Relaxed point defects in GaAs (F-43m)

Each is one defect in a periodic cell, named by the atoms that it adds and removes. Nearby atoms may have rearranged, and its site needn't be the most stable one. Unless it was free, the lattice is the bulk crystal's, which may come from another functional.

Cd in place of one Ga atom (As27CdGa26, charge -1), loosely relaxed in r2SCAN:
54
Lattice="-8.4997 0 8.4997 0 8.4997 8.4997 -8.4997 8.4997 0" pbc="T T T"
As -4.249 4.249 4.247
As -7.082 7.084 4.241
As -9.915 9.916 4.242
Ga -5.668 5.67 5.666
Ga -8.498 8.5 5.659
Ga -11.328 11.33 5.667
As -7.078 4.244 7.083
As -9.915 7.084 7.085
As -4.242 7.081 7.084
As -12.757 9.921 7.083
As -7.083 9.917 7.085
As -9.919 12.757 7.085
Ga -8.498 5.659 8.499
Ga -11.34 8.502 8.499
Ga -5.658 8.499 8.5
Ga -14.156 11.344 8.527
Ga -8.5 11.341 8.5
Ga -11.341 14.158 8.527
As -9.914 4.242 9.918
As -12.757 7.086 9.918
As -7.082 7.083 9.919
As -9.917 9.917 9.918
As -4.239 9.915 9.918
As -12.749 12.751 9.924
As -7.084 12.76 9.918
As -15.52 9.982 9.976
As -9.976 15.521 9.974
Ga -11.328 5.671 11.327
Ga -14.163 8.526 11.337
Ga -8.499 8.501 11.342
Ga -16.974 11.337 11.339
Ga -11.332 11.335 11.342
Ga -5.67 11.329 11.326
Ga -14.166 14.166 11.343
Ga -8.524 14.165 11.336
Ga -11.334 16.974 11.338
As -9.917 7.084 12.759
As -12.75 9.917 12.751
As -7.081 9.918 12.759
As -15.586 12.752 12.754
As -9.912 12.751 12.752
As -12.748 15.585 12.753
Ga -11.342 8.525 14.159
Ga -14.161 11.34 14.168
Ga -8.523 11.342 14.161
Ga -16.976 14.161 14.163
Ga -11.336 14.161 14.167
Ga -14.158 16.976 14.16
As -9.984 9.986 15.514
As -15.516 15.518 15.516
As -12.749 12.751 15.591
Cd -8.5 8.505 16.979
Ga -11.336 11.338 16.978
Ga -14.163 14.164 16.977

Si in place of one As atom (As63Ga64Si, charge -1), relaxed in r2SCAN:
128
Lattice="-11.3329 0 11.3329 0 11.3329 11.3329 -11.3329 11.3329 0" pbc="T T T"
Ga -5.66 2.834 2.834
Ga -8.5 5.675 2.835
Ga -11.335 8.518 2.836
Ga -14.152 11.332 2.836
As -9.906 9.926 4.246
As -12.747 12.76 4.248
As -4.244 4.254 4.253
As -7.08 7.091 4.253
Ga -8.499 2.835 5.674
Ga -11.337 5.667 5.674
Ga -5.668 5.666 5.664
Ga -14.167 8.498 5.669
Ga -8.513 8.507 5.659
Ga -16.999 11.329 5.672
Ga -11.336 11.331 5.654
Ga -14.162 14.157 5.661
As -7.079 4.255 7.089
As -9.913 7.084 7.083
As -4.25 7.084 7.083
As -12.748 9.918 7.084
As -7.08 9.914 7.074
As -9.917 12.75 7.081
As -15.582 12.752 7.082
As -12.753 15.586 7.076
Ga -11.33 2.829 8.523
Ga -14.166 5.663 8.505
Ga -8.514 5.661 8.504
Ga -17.002 8.5 8.505
Ga -11.336 8.493 8.499
Ga -5.67 8.502 8.501
Ga -19.834 11.335 8.52
Ga -14.171 11.329 8.499
Ga -8.499 11.331 8.492
Ga -17.002 14.157 8.502
Ga -11.335 14.167 8.493
Ga -14.164 16.998 8.5
As -9.9 4.244 9.927
As -12.745 7.078 9.924
As -7.08 7.075 9.912
As -15.585 9.918 9.923
As -9.916 9.914 9.914
As -4.242 9.913 9.911
As -7.081 12.748 9.914
As -18.416 12.764 9.92
As -12.752 12.75 9.915
As -15.589 15.588 9.913
As -9.917 15.585 9.914
As -12.754 18.424 9.913
Ga -14.149 2.831 11.337
Ga -11.331 5.648 11.337
Ga -16.997 5.669 11.332
Ga -19.835 8.517 11.336
Ga -14.169 8.495 11.333
Ga -8.497 8.493 11.331
Ga -17.015 11.334 11.335
Ga -11.336 11.33 11.331
Ga -5.66 11.33 11.331
Ga -14.173 14.168 11.331
Ga -8.497 14.168 11.331
Ga -17.004 16.995 11.345
Ga -11.336 17.006 11.332
Ga -14.161 19.839 11.345
Ga -22.613 11.379 11.389
Ga -19.878 14.112 11.381
As -7.081 9.914 12.75
As -9.917 12.75 12.75
As -18.424 15.576 12.733
As -15.583 18.417 12.747
As -12.745 21.258 12.739
As -12.743 4.244 12.765
As -15.583 7.083 12.754
As -9.913 7.08 12.751
As -18.42 9.923 12.761
As -12.752 9.914 12.753
As -4.248 12.747 12.752
Si -21.252 12.758 12.752
As -15.586 12.753 12.75
As -12.753 15.586 12.75
As -7.082 15.585 12.752
As -9.92 18.42 12.751
Ga -19.888 11.382 14.112
Ga -22.621 14.114 14.122
Ga -14.162 5.661 14.154
Ga -17.005 8.505 14.154
Ga -11.334 8.491 14.167
Ga -14.175 11.332 14.168
Ga -8.498 11.33 14.169
Ga -17.02 14.165 14.167
Ga -11.336 14.168 14.17
Ga -19.833 16.98 14.167
Ga -14.171 17.002 14.172
Ga -16.998 19.828 14.171
As -12.754 7.076 15.586
As -15.591 9.913 15.587
As -9.918 9.913 15.586
As -18.429 12.735 15.574
As -12.753 12.748 15.586
As -7.081 12.751 15.586
As -21.265 15.577 15.578
As -15.588 15.577 15.581
As -9.916 15.586 15.586
As -18.421 18.411 15.581
As -12.746 18.419 15.582
As -15.582 21.252 15.583
Ga -14.165 8.501 16.997
Ga -17.007 11.347 16.992
Ga -11.336 11.331 17.008
Ga -19.834 14.166 16.983
Ga -14.169 14.169 17.006
Ga -22.655 16.994 16.994
Ga -17.001 16.997 17.002
Ga -19.83 19.83 17.004
As -12.756 9.913 18.425
As -15.584 12.745 18.416
As -9.916 12.749 18.421
As -18.421 15.578 18.415
As -12.745 15.576 18.426
As -21.252 18.416 18.416
As -15.584 18.415 18.42
As -18.421 21.252 18.423
Ga -14.16 11.348 19.84
Ga -16.995 14.168 19.831
Ga -19.83 17.003 19.831
Ga -22.655 19.837 19.837
As -12.741 12.733 21.263
As -15.58 15.578 21.257
As -18.421 18.419 21.256
As -21.263 21.254 21.255

V in place of one Ga atom (As27Ga26V, charge +2), relaxed in r2SCAN:
54
Lattice="-8.4997 0 8.4997 0 8.4997 8.4997 -8.4997 8.4997 0" pbc="T T T"
Ga -2.855 2.855 0.027
Ga -5.644 5.647 0.026
V -8.499 8.5 0.071
Ga -5.656 2.848 2.832
Ga -2.842 5.654 2.83
Ga -2.862 0.047 2.857
Ga -0.033 2.864 2.855
Ga -8.465 5.637 2.856
Ga -5.636 8.454 2.855
As -4.248 4.251 4.252
As -7.091 7.09 4.263
As -9.906 9.911 4.264
Ga -5.637 0.063 5.636
Ga -2.83 2.842 5.649
Ga -8.452 2.855 5.638
Ga -0.047 5.647 5.638
Ga -5.667 5.66 5.648
Ga -2.861 8.44 5.635
Ga -11.32 5.681 5.67
Ga -8.498 8.5 5.683
Ga -5.679 11.32 5.67
As -7.09 4.269 7.091
As -9.914 7.086 7.084
As -4.275 7.086 7.09
As -12.722 9.917 7.09
As -7.084 9.916 7.084
As -9.908 12.733 7.092
Ga -5.635 2.864 8.44
Ga -2.864 5.638 8.441
Ga -8.503 5.684 8.504
Ga -11.314 8.498 8.503
Ga -5.685 8.504 8.504
Ga -8.495 11.317 8.505
As -9.913 4.263 9.912
As -12.731 7.085 9.911
As -7.087 7.087 9.915
As -15.569 9.916 9.902
As -9.913 9.915 9.915
As -4.267 9.916 9.913
As -7.085 12.738 9.913
As -12.749 12.751 9.932
As -9.928 15.585 9.904
Ga -5.675 5.68 11.322
Ga -8.499 8.501 11.318
Ga -11.324 11.321 11.322
As -9.913 7.085 12.729
As -7.086 9.917 12.729
As -12.742 9.931 12.758
As -9.935 12.741 12.757
As -15.564 12.76 12.757
As -12.757 15.571 12.759
As -12.749 12.75 15.548
As -9.85 9.83 15.631
As -15.647 15.672 15.63

V in place of one Ga atom (As27Ga26V, atomic moments summing to 1.8 μB), relaxed in r2SCAN:
54
Lattice="-8.4997 0 8.4997 0 8.4997 8.4997 -8.4997 8.4997 0" pbc="T T T"
V -8.499 8.501 0.076
Ga -2.853 0.009 2.845
As -4.249 4.251 4.244
As -7.084 7.083 4.249
As -9.914 9.918 4.249
Ga -5.669 0.01 5.664
Ga -2.831 2.837 5.658
Ga -11.33 5.67 5.666
Ga -5.667 5.664 5.658
Ga -8.499 8.5 5.665
Ga -2.83 8.492 5.664
Ga -5.668 11.332 5.667
As -7.083 4.252 7.078
As -9.914 7.085 7.082
As -4.256 7.082 7.078
As -12.742 9.919 7.078
As -7.084 9.916 7.082
As -9.915 12.75 7.078
Ga -5.652 2.846 8.484
Ga -8.499 5.666 8.498
Ga -2.847 5.656 8.484
Ga -11.33 8.502 8.498
Ga -5.668 8.5 8.498
Ga -8.5 11.335 8.498
As -9.916 4.249 9.91
As -12.743 7.081 9.91
As -7.085 7.085 9.913
As -15.547 9.945 9.943
As -9.913 9.916 9.914
As -4.254 9.921 9.911
As -12.749 12.751 9.925
As -7.082 12.752 9.91
As -9.951 15.557 9.943
Ga -8.498 2.853 11.344
Ga -11.331 5.664 11.325
Ga -5.671 5.674 11.333
Ga -14.145 8.493 11.344
Ga -8.499 8.501 11.332
Ga -11.328 11.328 11.332
Ga -5.667 11.338 11.326
Ga -8.5 14.149 11.343
As -9.916 7.081 12.743
As -7.082 9.921 12.743
As -12.74 9.92 12.76
As -9.921 12.743 12.758
As -15.578 12.759 12.759
As -12.758 15.582 12.76
Ga -8.498 5.674 14.165
Ga -8.5 11.329 14.164
As -9.902 9.896 15.585
As -12.749 12.75 15.571
As -15.596 15.605 15.586
Ga -11.333 11.332 16.981
Ga -14.164 14.169 16.981

V in place of one Ga atom (As27Ga26V, charge -2, atomic moments summing to 3 μB), relaxed in r2SCAN:
54
Lattice="-8.4997 0 8.4997 0 8.4997 8.4997 -8.4997 8.4997 0" pbc="T T T"
As -7.081 7.081 4.244
As -9.917 9.92 4.244
As -4.249 4.251 4.253
Ga -5.668 5.674 5.675
Ga -8.499 8.501 5.661
Ga -11.329 11.327 5.675
As -7.089 4.24 7.078
As -9.922 7.08 7.085
As -4.232 7.09 7.081
As -12.766 9.911 7.08
As -7.076 9.922 7.086
As -9.909 12.762 7.078
Ga -8.504 5.653 8.505
Ga -11.35 8.495 8.505
Ga -5.648 8.507 8.505
Ga -14.198 11.308 8.531
Ga -8.494 11.349 8.506
Ga -11.3 14.193 8.531
As -9.914 4.234 9.929
As -12.77 7.084 9.927
As -7.079 7.083 9.918
As -15.62 9.886 9.911
As -9.919 9.918 9.918
As -4.227 9.918 9.927
As -12.749 12.751 9.898
As -7.083 12.767 9.929
As -9.878 15.614 9.911
Ga -11.326 5.677 11.329
Ga -14.19 8.541 11.328
Ga -8.499 8.501 11.345
Ga -16.959 11.315 11.331
Ga -11.343 11.343 11.344
Ga -5.672 11.324 11.329
Ga -14.155 14.158 11.344
Ga -8.539 14.186 11.331
Ga -11.307 16.96 11.328
As -12.749 9.921 12.746
As -9.924 12.75 12.747
As -15.574 12.751 12.747
As -12.749 15.58 12.747
As -9.915 7.085 12.768
As -7.083 9.917 12.768
Ga -11.321 8.552 14.171
Ga -8.548 11.328 14.168
Ga -14.149 11.35 14.165
Ga -16.949 14.174 14.168
Ga -11.348 14.151 14.165
Ga -14.177 16.949 14.171
As -9.935 9.946 15.58
As -12.749 12.751 15.59
As -15.564 15.556 15.58
V -8.5 8.501 16.939
Ga -11.323 11.333 16.967
Ga -14.174 14.169 16.967

V in place of one Ga atom (As27Ga26V, charge -1, atomic moments summing to 2.4 μB), relaxed in r2SCAN:
54
Lattice="-8.4997 0 8.4997 0 8.4997 8.4997 -8.4997 8.4997 0" pbc="T T T"
As -7.082 7.081 4.238
As -9.917 9.922 4.24
As -4.249 4.252 4.253
Ga -5.67 5.673 5.666
Ga -8.499 8.501 5.653
Ga -11.33 11.33 5.668
As -7.081 4.249 7.084
As -9.915 7.086 7.081
As -4.246 7.084 7.084
As -12.754 9.919 7.086
As -7.083 9.916 7.081
As -9.918 12.753 7.084
Ga -11.353 2.859 8.494
Ga -8.502 5.663 8.501
Ga -11.338 8.498 8.502
Ga -5.661 8.503 8.502
Ga -14.179 11.323 8.522
Ga -8.496 11.339 8.501
Ga -11.32 14.18 8.521
As -9.917 4.25 9.924
As -12.75 7.079 9.923
As -7.086 7.087 9.919
As -15.603 9.896 9.905
As -9.913 9.915 9.918
As -4.247 9.921 9.922
As -12.749 12.752 9.918
As -7.08 12.75 9.924
As -9.897 15.608 9.904
Ga -11.324 5.675 11.34
Ga -14.174 8.522 11.319
Ga -8.499 8.501 11.348
Ga -16.973 11.328 11.321
Ga -11.334 11.334 11.338
Ga -5.672 11.326 11.34
Ga -14.166 14.167 11.34
Ga -8.525 14.174 11.318
Ga -11.324 16.98 11.322
As -12.749 9.917 12.749
As -9.92 12.753 12.748
As -9.912 7.084 12.773
As -7.086 9.917 12.772
As -15.578 12.748 12.751
As -12.749 15.583 12.75
Ga -11.334 8.528 14.177
Ga -14.16 11.337 14.165
Ga -8.528 11.342 14.175
Ga -16.97 14.16 14.177
Ga -11.337 14.163 14.165
Ga -14.164 16.974 14.178
As -9.967 9.975 15.591
As -12.748 12.749 15.579
As -15.527 15.524 15.593
V -8.498 8.5 16.915
Ga -14.141 14.139 16.994

V in place of one Ga atom (As27Ga26V, charge +1, atomic moments summing to 1.2 μB), relaxed in r2SCAN:
54
Lattice="-8.4997 0 8.4997 0 8.4997 8.4997 -8.4997 8.4997 0" pbc="T T T"
V -8.499 8.501 0.066
As -4.249 4.251 4.251
As -7.084 7.084 4.255
As -9.915 9.918 4.255
Ga -2.83 2.836 5.656
Ga -11.33 5.671 5.66
Ga -5.668 5.666 5.655
Ga -8.499 8.501 5.658
As -7.082 4.249 7.085
As -9.914 7.085 7.091
As -4.251 7.081 7.083
As -12.747 9.921 7.083
As -7.084 9.916 7.091
As -9.916 12.753 7.085
Ga -5.657 2.841 8.491
Ga -8.496 5.665 8.488
Ga -2.842 5.66 8.492
Ga -11.333 8.505 8.487
Ga -5.665 8.497 8.487
Ga -8.502 11.337 8.488
As -9.915 4.249 9.917
As -12.748 7.083 9.917
As -7.082 7.083 9.922
As -15.553 9.936 9.937
As -9.917 9.918 9.922
As -4.251 9.919 9.917
As -12.749 12.75 9.918
As -7.083 12.753 9.917
As -9.945 15.565 9.936
Ga -8.498 2.844 11.336
Ga -11.332 5.665 11.32
Ga -5.667 5.668 11.328
Ga -14.15 8.497 11.338
Ga -8.499 8.501 11.323
Ga -2.848 8.505 11.338
Ga -11.331 11.334 11.327
Ga -5.666 11.337 11.32
Ga -8.501 14.157 11.335
As -9.915 7.081 12.747
As -7.083 9.921 12.747
As -12.739 9.916 12.766
As -9.917 12.744 12.764
As -15.581 12.758 12.764
As -12.758 15.586 12.766
Ga -8.497 5.672 14.161
Ga -11.325 8.495 14.161
Ga -5.673 8.506 14.161
Ga -14.167 11.331 14.159
Ga -8.501 11.33 14.161
As -9.903 9.898 15.597
As -12.749 12.751 15.579
As -15.595 15.604 15.597
Ga -11.332 11.333 16.974
Ga -14.165 14.168 16.974
